Relaxed point defects in Hf3ZrN (Cm)

Each is one defect in a periodic cell, named by the atoms that it adds and removes. Nearby atoms may have rearranged, and its site needn't be the most stable one. Unless it was free, the lattice is the bulk crystal's, which may come from another functional.

Cu in place of one Hf atom (CuHf35N12Zr12), relaxed in r2SCAN:
60
Lattice="-10.3594 0 -0.0062 5.1797 9.6301 0.0031 0.015 0 -11.3176" pbc="T T T"
Cu -0.044 0.003 -11.309
Hf -5.149 3.231 -11.317
Hf 0.031 6.404 -11.314
Hf -7.811 1.547 -10.356
Hf -2.628 1.623 -10.358
Hf 2.552 8.012 -10.355
Hf -2.631 8.088 -10.353
Hf -2.596 4.781 -10.342
Hf 2.583 4.854 -10.339
N -9.16 0.002 -9.491
N -3.962 3.22 -9.458
N -1.244 3.155 -9.477
N 1.218 6.415 -9.454
N -6.424 6.48 -9.48
N -6.448 0.002 -9.44
Hf -5.211 1.609 -8.631
Hf -0.04 1.563 -8.621
Hf -5.199 4.848 -8.631
Hf -0.019 4.787 -8.628
Hf -0.031 8.026 -8.628
Hf -5.219 8.072 -8.624
Hf -2.617 3.194 -7.658
Hf 2.563 6.441 -7.655
Hf -7.794 0.002 -7.607
Zr -2.617 0.003 -7.454
Zr -7.769 3.213 -7.491
Zr -2.589 6.422 -7.487
Zr -5.26 0.002 -5.671
Hf -5.156 3.2 -5.665
Zr -0.053 3.191 -5.683
Zr -5.232 6.444 -5.686
Hf 0.023 6.435 -5.661
Hf -10.334 0.002 -5.608
Hf -2.601 1.631 -4.662
Hf -2.606 4.769 -4.704
Hf 2.574 4.866 -4.701
Hf 2.579 8.004 -4.659
Hf -7.799 1.574 -4.647
Hf -2.62 8.061 -4.643
N -6.454 0.002 -3.758
N -3.97 3.2 -3.804
N -1.261 3.213 -3.786
N -6.44 6.422 -3.789
N 1.21 6.434 -3.801
N -9.175 0.002 -3.7
Hf -5.203 4.82 -2.967
Hf -0.023 4.815 -2.963
Hf -5.206 1.598 -2.948
Hf -0.04 1.642 -2.89
Hf -5.22 7.993 -2.893
Hf -0.027 8.036 -2.945
Hf -2.636 3.23 -1.992
Hf 2.544 6.406 -1.989
Hf -7.807 0.002 -1.941
Zr -2.53 0.003 -1.761
Zr -7.766 3.229 -1.831
Zr -2.586 6.406 -1.828
Zr -0.074 3.215 -0.068
Zr -5.254 6.42 -0.071
Zr -5.231 0.002 -0.029

Cu in place of one Zr atom (CuHf36N12Zr11), relaxed in r2SCAN:
60
Lattice="-10.3594 0 -0.0062 5.1797 9.6301 0.0031 0.015 0 -11.3176" pbc="T T T"
Hf -5.154 3.209 -11.294
Zr -0.052 3.209 -11.311
Zr -5.232 6.424 -11.314
Hf 0.025 6.425 -11.291
Hf -7.785 1.584 -10.328
Hf -2.605 1.6 -10.324
Hf -2.603 4.749 -10.314
Hf 2.576 4.884 -10.31
Hf -2.605 8.05 -10.324
Hf 2.575 8.033 -10.323
N -9.143 0.002 -9.468
N -6.446 0.002 -9.452
N -3.959 3.169 -9.419
N -1.268 3.166 -9.399
N -6.448 6.467 -9.403
N 1.221 6.464 -9.416
Hf -5.212 1.576 -8.597
Hf -0.016 1.579 -8.591
Hf -5.204 4.82 -8.596
Hf -0.025 4.815 -8.593
Hf -5.198 8.056 -8.594
Hf -0.031 8.059 -8.594
Cu -2.585 -0.001 -7.723
Hf -7.805 0.002 -7.634
Hf -2.625 3.156 -7.598
Hf 2.554 6.479 -7.595
Zr -7.78 3.229 -7.472
Zr -2.601 6.405 -7.468
Zr -5.187 0.003 -5.729
Hf -0.023 0.003 -5.709
Zr -0.048 3.238 -5.656
Zr -5.227 6.398 -5.66
Hf -5.165 3.235 -5.644
Hf 0.014 6.401 -5.641
Hf -7.791 1.569 -4.697
Hf -2.612 1.67 -4.74
Hf -2.611 4.779 -4.68
Hf 2.569 4.857 -4.678
Hf 2.568 7.967 -4.737
Hf -2.611 8.067 -4.694
N -9.167 0.003 -3.839
N -6.435 0.003 -3.822
N -3.972 3.215 -3.786
N -1.271 3.215 -3.772
N -6.451 6.422 -3.776
N 1.208 6.421 -3.784
Hf -5.202 1.596 -2.976
Hf -0.041 1.6 -2.975
Hf -5.221 8.036 -2.978
Hf -0.022 8.039 -2.973
Hf -5.213 4.819 -2.93
Hf -0.033 4.817 -2.926
Hf -7.812 0.003 -2.007
Hf -2.63 3.199 -1.978
Hf 2.549 6.437 -1.975
Zr -2.61 0.002 -1.822
Zr -7.789 3.203 -1.817
Zr -2.61 6.433 -1.814
Hf -10.328 0.002 -0.019
Zr -5.269 0.002 -0.04

Cu in place of one N atom (CuHf36N11Zr12), relaxed in r2SCAN:
60
Lattice="-10.3594 0 -0.0062 5.1797 9.6301 0.0031 0.015 0 -11.3176" pbc="T T T"
Zr -5.242 0 -11.319
Zr 0.026 3.116 -11.282
Zr -5.154 6.515 -11.285
Hf -2.567 4.741 -10.38
Hf 2.613 4.889 -10.377
Hf -2.574 1.629 -10.311
Hf -7.635 1.672 -10.324
Hf -2.456 7.958 -10.321
Hf 2.605 8.001 -10.308
Cu -9.519 0 -9.879
N -6.457 0 -9.426
N -3.937 3.206 -9.448
N -1.222 3.178 -9.435
N 1.243 6.424 -9.445
N -6.401 6.452 -9.438
Hf -5.166 1.605 -8.604
Hf -5.191 4.812 -8.613
Hf -0.011 4.818 -8.61
Hf 0.014 8.026 -8.601
Hf -0.097 1.702 -8.313
Hf -5.277 7.928 -8.316
Hf -7.722 0 -7.618
Hf -2.629 3.248 -7.62
Hf 2.551 6.382 -7.617
Zr -7.768 3.21 -7.476
Zr -2.589 6.42 -7.473
Zr -2.615 0 -7.434
Hf -10.334 0 -5.687
Zr -0.064 3.283 -5.659
Zr -5.243 6.348 -5.662
Zr -5.236 0 -5.647
Hf -5.162 3.205 -5.648
Hf 0.018 6.425 -5.645
Hf -7.779 1.567 -4.704
Hf -2.627 1.662 -4.702
Hf 2.553 7.968 -4.699
Hf -2.599 8.063 -4.701
Hf -2.617 4.796 -4.64
Hf 2.563 4.834 -4.637
N -9.138 0 -3.871
N -3.983 3.219 -3.782
N -1.279 3.215 -3.758
N -6.459 6.416 -3.761
N 1.197 6.411 -3.779
N -6.469 0 -3.739
Hf -0.002 1.603 -3.045
Hf -5.182 8.027 -3.048
Hf -5.233 1.618 -2.941
Hf -5.212 4.804 -2.919
Hf -0.032 4.826 -2.916
Hf -0.053 8.012 -2.938
Hf -7.89 0 -1.964
Hf -2.613 3.157 -1.968
Hf 2.567 6.473 -1.965
Zr -2.812 0 -1.886
Zr -7.802 3.218 -1.817
Zr -2.622 6.412 -1.814
Hf -0.364 0 -0.564
Hf -5.117 3.217 -0.01
Hf 0.063 6.413 -0.007

Nb in place of one Hf atom (Hf35N12NbZr12), relaxed in r2SCAN:
60
Lattice="-10.3594 0 -0.0062 5.1797 9.6301 0.0031 0.015 0 -11.3176" pbc="T T T"
Nb -10.326 0 -11.286
Hf -2.604 4.779 -10.35
Hf -7.786 1.569 -10.35
Hf -2.596 1.629 -10.345
Hf 2.576 4.851 -10.347
Hf 2.584 8.001 -10.342
Hf -2.607 8.061 -10.347
N -9.156 0 -9.465
N -3.966 3.208 -9.464
N -6.438 6.426 -9.453
N 1.213 6.423 -9.461
N -6.444 0 -9.442
N -1.258 3.204 -9.45
Hf -5.207 1.604 -8.621
Hf -0.03 1.596 -8.616
Hf -5.204 4.821 -8.623
Hf -0.024 4.809 -8.62
Hf -5.209 8.034 -8.619
Hf -0.028 8.026 -8.618
Hf -7.813 0 -7.652
Hf -2.624 3.208 -7.65
Hf 2.556 6.422 -7.647
Zr -2.612 0 -7.459
Zr -7.783 3.211 -7.477
Zr -2.603 6.419 -7.474
Hf -10.344 0 -5.662
Zr -5.253 0 -5.681
Hf -5.164 3.209 -5.665
Zr -0.066 3.208 -5.68
Zr -5.246 6.422 -5.683
Hf 0.016 6.421 -5.662
Hf -7.8 1.574 -4.675
Hf -2.616 1.633 -4.679
Hf -2.615 4.781 -4.683
Hf 2.564 4.849 -4.68
Hf 2.564 7.997 -4.676
Hf -2.62 8.056 -4.672
N -9.167 0 -3.789
N -6.461 0 -3.772
N -3.98 3.206 -3.8
N -1.272 3.209 -3.782
N -6.452 6.421 -3.785
N 1.2 6.424 -3.797
Hf -5.218 1.602 -2.955
Hf -5.214 4.817 -2.955
Hf -0.034 4.813 -2.952
Hf -0.039 8.029 -2.952
Hf -0.041 1.609 -2.944
Hf -5.221 8.021 -2.947
Hf -7.841 0 -1.97
Hf -2.637 3.212 -1.986
Hf 2.543 6.418 -1.983
Zr -2.596 0 -1.789
Zr -7.792 3.214 -1.818
Zr -2.612 6.416 -1.815
Zr -5.255 0 -0.025
Hf -5.165 3.213 -0.009
Zr -0.071 3.172 -0.026
Hf 0.014 6.417 -0.006
Zr -5.251 6.458 -0.029

Nb in place of one Zr atom (Hf36N12NbZr11), relaxed in r2SCAN:
60
Lattice="-10.3594 0 -0.0062 5.1797 9.6301 0.0031 0.015 0 -11.3176" pbc="T T T"
Hf -5.152 3.208 -11.319
Hf 0.027 6.426 -11.316
Hf -7.775 1.576 -10.328
Hf -2.603 1.632 -10.334
Hf -2.604 4.78 -10.343
Hf 2.576 4.854 -10.34
Hf 2.576 8.002 -10.33
Hf -2.596 8.058 -10.325
N -3.969 3.209 -9.457
N 1.21 6.425 -9.454
N -9.137 0.002 -9.45
N -6.43 0.001 -9.419
N -1.26 3.205 -9.438
N -6.44 6.428 -9.441
Hf -5.193 1.606 -8.591
Hf -0.019 1.605 -8.61
Hf -5.207 4.817 -8.613
Hf -0.027 4.817 -8.61
Hf -5.198 8.029 -8.613
Hf -0.013 8.028 -8.588
Hf -7.781 0.002 -7.622
Hf -2.624 3.216 -7.644
Hf 2.556 6.417 -7.641
Zr -7.787 3.218 -7.48
Zr -2.607 6.416 -7.476
Zr -2.636 0.002 -7.434
Hf -10.334 0.003 -5.669
Hf -5.161 3.168 -5.67
Zr -0.066 3.215 -5.682
Zr -5.246 6.421 -5.685
Hf 0.019 6.468 -5.668
Nb -5.246 0.003 -5.628
Hf -7.79 1.571 -4.697
Hf -2.627 1.626 -4.685
Hf -2.614 4.779 -4.691
Hf 2.566 4.856 -4.688
Hf 2.552 8.01 -4.682
Hf -2.611 8.065 -4.693
N -9.15 0.003 -3.8
N -6.433 0.003 -3.806
N -3.98 3.207 -3.807
N -1.272 3.209 -3.787
N -6.451 6.427 -3.791
N 1.2 6.43 -3.804
Hf -5.208 1.597 -2.963
Hf -0.031 1.61 -2.959
Hf -5.215 4.815 -2.964
Hf -0.035 4.821 -2.961
Hf -5.21 8.027 -2.962
Hf -0.028 8.039 -2.96
Hf -7.796 0.003 -1.998
Hf -2.633 3.209 -1.991
Hf 2.546 6.427 -1.988
Zr -2.598 0.003 -1.791
Zr -7.788 3.213 -1.819
Zr -2.608 6.423 -1.816
Hf -10.335 0.002 -0.007
Zr -5.25 0.002 -0.014
Zr -0.069 3.209 -0.021
Zr -5.249 6.424 -0.024

Nb in place of one N atom (Hf36N11NbZr12), relaxed in r2SCAN:
60
Lattice="-10.3594 0 -0.0062 5.1797 9.6301 0.0031 0.015 0 -11.3176" pbc="T T T"
Hf -5.193 3.191 -11.273
Hf -0.013 6.444 -11.27
Hf -2.589 4.782 -10.365
Hf 2.59 4.853 -10.362
Hf -7.813 1.587 -10.335
Hf -2.67 1.636 -10.288
Hf -2.633 8.048 -10.332
Hf 2.509 7.999 -10.285
Nb -5.322 0.002 -9.551
N -9.113 0.002 -9.467
N -1.286 3.184 -9.439
N -3.968 3.281 -9.442
N 1.211 6.355 -9.439
N -6.466 6.451 -9.442
Hf -0.064 1.574 -8.612
Hf 0.014 4.708 -8.624
Hf -5.166 4.927 -8.627
Hf -5.244 8.061 -8.615
Hf -5.209 2.007 -8.231
Hf -0.03 7.628 -8.228
Hf -7.854 0.002 -7.646
Hf -2.593 3.278 -7.61
Hf 2.586 6.356 -7.607
Zr -2.646 0.002 -7.522
Zr -7.848 3.234 -7.453
Zr -2.668 6.4 -7.45
Zr -5.282 0.002 -5.738
Hf -0.035 0.002 -5.666
Zr -0.084 3.2 -5.654
Zr -5.263 6.434 -5.657
Hf -5.172 3.334 -5.628
Hf 0.007 6.3 -5.625
Hf -7.82 1.572 -4.745
Hf -2.64 1.664 -4.712
Hf 2.54 7.971 -4.709
Hf -2.64 8.063 -4.741
Hf -2.626 4.808 -4.624
Hf 2.554 4.826 -4.621
N -6.477 0.002 -3.868
N -9.175 0.002 -3.836
N -3.991 3.228 -3.776
N -1.294 3.216 -3.76
N -6.474 6.419 -3.764
N 1.188 6.407 -3.772
Hf -5.257 1.608 -3.045
Hf -0.047 1.615 -2.969
Hf -5.227 8.02 -2.972
Hf -0.077 8.026 -3.042
Hf -5.227 4.841 -2.907
Hf -0.048 4.794 -2.904
Hf -7.86 0.002 -2.045
Hf -2.669 3.165 -1.967
Hf 2.51 6.47 -1.964
Zr -2.537 0.002 -1.885
Zr -7.78 3.2 -1.819
Zr -2.6 6.435 -1.816
Zr -5.175 0.002 -0.573
Hf -0.005 0.003 0
Zr -0.102 3.17 -0.026
Zr -5.281 6.466 -0.029

As in place of one Hf atom (AsHf35N12Zr12), relaxed in r2SCAN:
60
Lattice="-10.3594 0 -0.0062 5.1797 9.6301 0.0031 0.015 0 -11.3176" pbc="T T T"
Hf -5.121 3.228 -11.319
Hf 0.059 6.407 -11.316
Hf -2.617 1.618 -10.361
Hf -2.566 4.774 -10.356
Hf 2.613 4.861 -10.353
Hf 2.562 8.017 -10.358
Hf -7.811 1.527 -10.309
Hf -2.631 8.108 -10.306
N -1.217 3.139 -9.488
N -3.935 3.227 -9.458
N 1.244 6.408 -9.454
N -6.397 6.495 -9.491
N -6.393 0.002 -9.434
N -9.024 0.002 -9.216
Hf -5.182 1.621 -8.626
Hf -0.02 1.555 -8.589
Hf 0.011 4.769 -8.637
Hf -5.169 4.866 -8.64
Hf -0.003 8.014 -8.623
Hf -5.2 8.079 -8.591
Hf -2.591 3.196 -7.661
Hf 2.588 6.438 -7.658
Hf -7.684 0.003 -7.539
Zr -2.578 0.002 -7.456
Zr -7.728 3.228 -7.483
Zr -2.549 6.406 -7.48
Hf -5.169 3.196 -5.664
Zr -0.066 3.195 -5.692
Zr -5.246 6.44 -5.695
Hf 0.01 6.439 -5.661
Zr -5.258 0.002 -5.628
Hf -0.003 0.002 -5.6
Hf -2.629 1.641 -4.674
Hf -2.613 4.779 -4.706
Hf 2.566 4.856 -4.702
Hf 2.55 7.994 -4.671
Hf -7.818 1.574 -4.631
Hf -2.639 8.06 -4.627
N -3.988 3.215 -3.81
N -1.276 3.214 -3.787
N -6.456 6.421 -3.79
N 1.192 6.42 -3.807
N -9.194 0.003 -3.713
N -6.484 0.002 -3.72
Hf -5.216 4.823 -2.966
Hf -0.037 4.812 -2.963
Hf -5.239 1.612 -2.939
Hf -0.084 1.629 -2.934
Hf -5.264 8.006 -2.937
Hf -0.06 8.023 -2.936
Hf -2.657 3.235 -2.002
Hf 2.522 6.399 -1.999
Hf -7.861 0.003 -1.902
Zr -2.67 0.002 -1.843
Zr -7.775 3.236 -1.836
Zr -2.595 6.4 -1.833
As -0.286 0.003 -0.369
Zr -0.023 3.142 -0.06
Zr -5.203 6.493 -0.063
Zr -5.238 0.002 -0.014

As in place of one Zr atom (AsHf36N12Zr11), relaxed in r2SCAN:
60
Lattice="-10.3594 0 -0.0062 5.1797 9.6301 0.0031 0.015 0 -11.3176" pbc="T T T"
Hf -5.149 3.2 -11.297
Zr -0.061 3.199 -11.313
Zr -5.241 6.436 -11.316
Hf 0.031 6.434 -11.294
Hf -7.788 1.586 -10.311
Hf -2.608 1.602 -10.339
Hf -2.603 4.758 -10.331
Hf 2.576 4.877 -10.328
Hf -2.608 8.048 -10.307
Hf 2.572 8.032 -10.335
N -9.153 0.002 -9.465
N -6.442 0.002 -9.448
N -3.959 3.185 -9.426
N -1.275 3.18 -9.404
N 1.221 6.449 -9.422
N -6.454 6.455 -9.407
Hf -5.197 1.577 -8.6
Hf -0.039 1.578 -8.59
Hf -5.204 4.821 -8.607
Hf -0.025 4.813 -8.604
Hf -5.219 8.057 -8.593
Hf -0.017 8.058 -8.597
Hf -7.81 0.002 -7.631
Hf -2.629 3.214 -7.614
Hf 2.55 6.42 -7.61
As -2.606 0.003 -7.544
Zr -7.782 3.213 -7.469
Zr -2.602 6.421 -7.466
Zr -5.197 0.003 -5.73
Hf 0.002 0.002 -5.7
Zr -0.043 3.246 -5.659
Zr -5.222 6.389 -5.662
Hf -5.164 3.243 -5.644
Hf 0.015 6.392 -5.641
Hf -7.787 1.567 -4.703
Hf -2.609 1.67 -4.745
Hf -2.608 4.793 -4.666
Hf 2.572 4.842 -4.663
Hf 2.571 7.964 -4.742
Hf -2.607 8.068 -4.7
N -9.165 0.002 -3.835
N -6.43 0.002 -3.824
N -3.965 3.217 -3.795
N -1.272 3.218 -3.782
N -6.451 6.417 -3.785
N 1.215 6.418 -3.792
Hf -5.199 1.598 -2.988
Hf -0.038 1.603 -2.986
Hf -5.218 8.032 -2.99
Hf -0.02 8.037 -2.985
Hf -5.21 4.818 -2.926
Hf -0.03 4.817 -2.923
Hf -7.809 0.002 -2.013
Hf -2.629 3.192 -1.981
Hf 2.551 6.443 -1.978
Zr -2.607 0.002 -1.824
Zr -7.788 3.196 -1.812
Zr -2.608 6.439 -1.809
Hf -10.331 0.002 -0.02
Zr -5.27 0.002 -0.042

As in place of one N atom (AsHf36N11Zr12), relaxed in r2SCAN:
60
Lattice="-10.3594 0 -0.0062 5.1797 9.6301 0.0031 0.015 0 -11.3176" pbc="T T T"
Hf -5.162 3.193 -11.298
Hf 0.018 6.442 -11.295
Hf -7.998 1.694 -10.394
Hf -2.598 4.787 -10.373
Hf 2.582 4.848 -10.369
Hf -2.818 7.941 -10.391
Hf -2.61 1.667 -10.331
Hf 2.57 7.968 -10.329
N -9.236 0.002 -9.459
As -6.334 0.002 -9.518
N -3.937 3.26 -9.462
N 1.243 6.375 -9.459
N -1.268 3.223 -9.443
N -6.448 6.412 -9.446
Hf -0.074 1.616 -8.603
Hf -5.18 4.844 -8.617
Hf -0.001 4.791 -8.614
Hf -5.254 8.019 -8.606
Hf -5 1.751 -8.369
Hf 0.18 7.884 -8.366
Hf -8.007 0.002 -7.557
Hf -2.577 3.31 -7.62
Hf 2.603 6.325 -7.617
Zr -2.588 0.003 -7.464
Zr -7.772 3.165 -7.488
Zr -2.591 6.47 -7.484
Zr -5.247 0.002 -5.676
Zr -0.051 3.201 -5.672
Hf -5.156 3.266 -5.656
Zr -5.23 6.434 -5.675
Hf 0.024 6.369 -5.652
Hf -0.014 0.002 -5.602
Hf -7.806 1.565 -4.687
Hf -2.61 1.675 -4.715
Hf -2.608 4.806 -4.662
Hf 2.572 4.829 -4.659
Hf 2.569 7.96 -4.711
Hf -2.626 8.069 -4.684
N -9.154 0.002 -3.765
N -6.459 0.002 -3.797
N -3.973 3.221 -3.797
N -1.268 3.225 -3.78
N -6.447 6.41 -3.783
N 1.207 6.413 -3.794
Hf -5.223 1.606 -2.989
Hf -0.044 8.029 -2.986
Hf -0.028 1.626 -2.938
Hf -5.214 4.823 -2.941
Hf -0.034 4.812 -2.937
Hf -5.208 8.008 -2.941
Hf -7.81 0.002 -1.971
Hf -2.648 3.185 -1.987
Hf 2.532 6.45 -1.985
Zr -2.546 0.002 -1.944
Zr -7.788 3.225 -1.823
Zr -2.609 6.41 -1.819
Zr -4.969 0.003 -0.278
Hf -0.021 0.002 -0.006
Zr -0.11 3.244 -0.046
Zr -5.29 6.391 -0.049

Mo in place of one Hf atom (Hf35MoN12Zr12), relaxed in r2SCAN:
60
Lattice="-10.3594 0 -0.0062 5.1797 9.6301 0.0031 0.015 0 -11.3176" pbc="T T T"
Mo -10.316 0.003 -11.234
Hf -7.788 1.565 -10.353
Hf -2.583 1.625 -10.351
Hf -2.598 4.778 -10.358
Hf 2.582 4.857 -10.355
Hf -2.608 8.07 -10.35
Hf 2.597 8.009 -10.348
N -9.151 0.003 -9.458
N -3.958 3.209 -9.467
N -1.247 3.196 -9.46
N -6.426 6.438 -9.464
N 1.222 6.426 -9.463
N -6.44 0.002 -9.442
Hf -5.204 1.608 -8.626
Hf -0.032 1.589 -8.612
Hf -5.196 4.832 -8.63
Hf -0.016 4.803 -8.627
Hf -5.212 8.047 -8.615
Hf -0.024 8.027 -8.623
Hf -7.81 0.002 -7.652
Hf -2.617 3.208 -7.656
Hf 2.563 6.427 -7.653
Zr -7.772 3.215 -7.479
Zr -2.593 6.42 -7.475
Zr -2.614 0.002 -7.446
Zr -5.259 0.002 -5.68
Hf -5.16 3.206 -5.664
Zr -0.061 3.209 -5.68
Zr -5.241 6.425 -5.684
Hf 0.02 6.428 -5.661
Hf -10.342 0.002 -5.649
Hf -7.803 1.577 -4.663
Hf -2.61 1.631 -4.674
Hf -2.614 4.779 -4.687
Hf 2.566 4.856 -4.684
Hf 2.57 8.003 -4.671
Hf -2.623 8.058 -4.66
N -9.173 0.002 -3.766
N -6.466 0.002 -3.761
N -3.977 3.2 -3.799
N -1.268 3.214 -3.784
N -6.448 6.42 -3.788
N 1.203 6.434 -3.796
Hf -5.219 1.599 -2.952
Hf -5.208 4.818 -2.954
Hf -0.029 4.816 -2.951
Hf -0.047 1.619 -2.935
Hf -5.227 8.015 -2.938
Hf -0.039 8.035 -2.949
Hf -2.634 3.22 -1.988
Hf 2.545 6.414 -1.985
Hf -7.859 0.002 -1.949
Zr -2.549 0.002 -1.756
Zr -7.783 3.22 -1.824
Zr -2.603 6.414 -1.822
Zr -5.25 0.003 -0.026
Zr -0.065 3.145 -0.035
Hf -5.158 3.221 -0.011
Hf 0.021 6.415 -0.007
Zr -5.244 6.491 -0.039

Mo in place of one Zr atom (Hf36MoN12Zr11), relaxed in r2SCAN:
60
Lattice="-10.3594 0 -0.0062 5.1797 9.6301 0.0031 0.015 0 -11.3176" pbc="T T T"
Hf -5.148 3.209 -11.308
Hf 0.032 6.427 -11.305
Hf -7.784 1.588 -10.328
Hf -2.604 1.603 -10.336
Hf -2.604 4.76 -10.331
Hf 2.576 4.876 -10.327
Hf -2.604 8.047 -10.324
Hf 2.575 8.034 -10.332
N -9.153 0.003 -9.453
N -6.434 0.003 -9.443
N -3.96 3.188 -9.435
N -1.264 3.187 -9.418
N -6.445 6.449 -9.421
N 1.219 6.448 -9.432
Hf -5.183 1.577 -8.612
Hf -0.048 1.58 -8.602
Hf -5.204 4.82 -8.6
Hf -0.024 4.816 -8.597
Hf -5.227 8.056 -8.606
Hf -0.003 8.058 -8.608
Hf -7.797 0.002 -7.644
Hf -2.623 3.139 -7.629
Hf 2.556 6.497 -7.624
Zr -7.779 3.212 -7.476
Zr -2.598 6.425 -7.474
Mo -2.573 0.006 -7.335
Zr -5.193 0.001 -5.717
Hf -0.029 0.001 -5.689
Hf -5.159 3.223 -5.658
Zr -0.065 3.218 -5.676
Zr -5.245 6.415 -5.678
Hf 0.02 6.409 -5.655
Hf -7.791 1.571 -4.697
Hf -2.611 1.637 -4.732
Hf -2.612 4.777 -4.693
Hf 2.568 4.857 -4.69
Hf 2.568 7.997 -4.729
Hf -2.612 8.063 -4.694
N -9.158 0.002 -3.829
N -6.442 0.002 -3.813
N -3.974 3.21 -3.798
N -1.27 3.21 -3.779
N -6.45 6.424 -3.783
N 1.206 6.423 -3.795
Hf -5.206 1.598 -2.974
Hf -0.035 1.602 -2.969
Hf -5.212 4.819 -2.952
Hf -5.215 8.031 -2.972
Hf -0.027 8.036 -2.971
Hf -0.032 4.814 -2.949
Hf -7.813 0.002 -2.001
Hf -2.633 3.2 -1.994
Hf 2.546 6.434 -1.991
Zr -2.609 0.001 -1.811
Zr -7.79 3.205 -1.808
Zr -2.61 6.43 -1.805
Hf -10.332 0.003 -0.02
Zr -5.262 0.003 -0.042
Zr -0.072 3.21 -0.007
Zr -5.252 6.427 -0.01

Mo in place of one N atom (Hf36MoN11Zr12), relaxed in r2SCAN:
60
Lattice="-10.3594 0 -0.0062 5.1797 9.6301 0.0031 0.015 0 -11.3176" pbc="T T T"
Hf -10.341 0.002 -11.321
Hf -5.195 3.196 -11.271
Hf -0.015 6.439 -11.268
Hf -2.597 4.775 -10.366
Hf 2.582 4.86 -10.363
Hf -7.809 1.584 -10.334
Hf -2.677 1.63 -10.287
Hf 2.502 8.005 -10.284
Hf -2.628 8.051 -10.33
Mo -5.363 0.002 -9.616
N -9.107 0.002 -9.457
N -1.288 3.182 -9.44
N -3.979 3.262 -9.434
N 1.201 6.373 -9.43
N -6.468 6.453 -9.443
Hf -0.062 1.577 -8.612
Hf 0.01 4.717 -8.623
Hf -5.17 4.918 -8.627
Hf -5.242 8.058 -8.615
Hf -5.196 1.962 -8.233
Hf -0.016 7.673 -8.23
Hf -7.836 0.002 -7.648
Hf -2.592 3.274 -7.61
Hf 2.588 6.361 -7.607
Zr -2.638 0.002 -7.519
Zr -7.844 3.238 -7.463
Zr -2.664 6.396 -7.46
Zr -5.273 0.002 -5.704
Hf -0.036 0.002 -5.666
Zr -0.085 3.206 -5.657
Zr -5.264 6.428 -5.66
Hf -5.176 3.328 -5.627
Hf 0.003 6.307 -5.624
Hf -7.817 1.57 -4.748
Hf -2.637 1.67 -4.717
Hf 2.543 7.964 -4.714
Hf -2.638 8.064 -4.744
Hf -2.629 4.81 -4.623
Hf 2.551 4.825 -4.619
N -9.175 0.002 -3.839
N -6.478 0.002 -3.84
N -3.993 3.23 -3.776
N -1.295 3.219 -3.759
N -6.475 6.416 -3.762
N 1.187 6.406 -3.773
Hf -5.258 1.619 -3.037
Hf -0.044 1.619 -2.973
Hf -5.223 8.016 -2.976
Hf -0.078 8.016 -3.034
Hf -5.23 4.839 -2.906
Hf -0.05 4.795 -2.902
Hf -7.875 0.002 -2.04
Hf -2.672 3.161 -1.964
Hf 2.507 6.474 -1.961
Zr -2.527 0.002 -1.917
Zr -7.789 3.203 -1.815
Zr -2.609 6.431 -1.813
Zr -5.138 0.002 -0.576
Zr -0.098 3.17 -0.022
Zr -5.277 6.465 -0.025

Ca in place of one Hf atom (CaHf35N12Zr12), relaxed in r2SCAN:
60
Lattice="-10.3594 0 -0.0062 5.1797 9.6301 0.0031 0.015 0 -11.3176" pbc="T T T"
Hf -2.606 1.637 -10.353
Hf -7.785 1.541 -10.341
Hf -2.607 4.794 -10.325
Hf 2.573 4.836 -10.322
Hf 2.574 7.993 -10.349
Hf -2.605 8.089 -10.338
N -9.191 0 -9.52
N -6.401 0 -9.501
N -3.968 3.213 -9.466
N -6.444 6.418 -9.451
N 1.212 6.417 -9.463
N -1.264 3.212 -9.448
Hf -5.192 1.599 -8.642
Hf -0.04 1.601 -8.636
Hf -5.206 4.817 -8.616
Hf -0.027 4.813 -8.613
Hf -5.219 8.03 -8.639
Hf -0.012 8.031 -8.639
Hf -2.626 3.2 -7.652
Hf 2.554 6.43 -7.649
Ca -7.805 0 -7.542
Zr -2.601 0 -7.455
Zr -7.784 3.266 -7.454
Zr -2.605 6.364 -7.451
Zr -5.209 0 -5.653
Hf -5.161 3.191 -5.669
Zr -0.072 3.193 -5.683
Zr -5.252 6.437 -5.686
Hf 0.019 6.439 -5.666
Hf -0.032 0 -5.628
Hf -2.614 1.636 -4.673
Hf -2.615 4.775 -4.692
Hf 2.564 4.855 -4.689
Hf 2.565 7.994 -4.669
Hf -7.795 1.621 -4.611
Hf -2.615 8.009 -4.608
N -9.157 0 -3.803
N -6.454 0 -3.781
N -3.98 3.213 -3.802
N -1.273 3.213 -3.78
N -6.452 6.417 -3.783
N 1.2 6.418 -3.798
Hf -5.212 1.601 -2.951
Hf -5.216 4.816 -2.961
Hf -0.036 4.815 -2.958
Hf -0.04 1.604 -2.945
Hf -5.219 8.026 -2.948
Hf -0.032 8.029 -2.948
Hf -7.816 0 -1.978
Hf -2.637 3.215 -1.986
Hf 2.543 6.415 -1.983
Zr -2.616 0 -1.831
Zr -7.796 3.212 -1.803
Zr -2.616 6.418 -1.8
Zr -5.214 0 -0.068
Hf -0.025 0 -0.047
Hf -5.161 3.219 -0.013
Zr -0.08 3.221 -0.027
Zr -5.26 6.409 -0.03
Hf 0.019 6.411 -0.009
